Relaxed structures: CuSn with Ga on 4 of 10 Sn sites

The cell and atoms relaxed within their starting symmetry. The learned potential PET-MAD chose the sites of any additives.

The crystal (Cu10Ga4Sn6), relaxed in r2SCAN:
{"group": "P-1", "cell": {"a": 6.39, "b": 6.873, "c": 8.485, "alpha": 66.95, "beta": 88.9, "gamma": 89.43}, "sites": [["Cu", "1f", 0.5, 0, 0.5], ["Cu", "1g", 0, 0.5, 0.5], ["Cu", "2i", 0.0864, 0.8157, 0.9122], ["Cu", "2i", 0.2074, 0.0844, 0.2928], ["Cu", "2i", 0.3119, 0.4059, 0.6924], ["Cu", "2i", 0.3963, 0.715, 0.106], ["Ga", "2i", 0.2648, 0.0911, 0.99], ["Ga", "2i", 0.351, 0.7121, 0.4043], ["Sn", "2i", 0.0491, 0.4802, 0.1992], ["Sn", "2i", 0.1496, 0.1155, 0.6021], ["Sn", "2i", 0.4484, 0.6871, 0.8045]]}
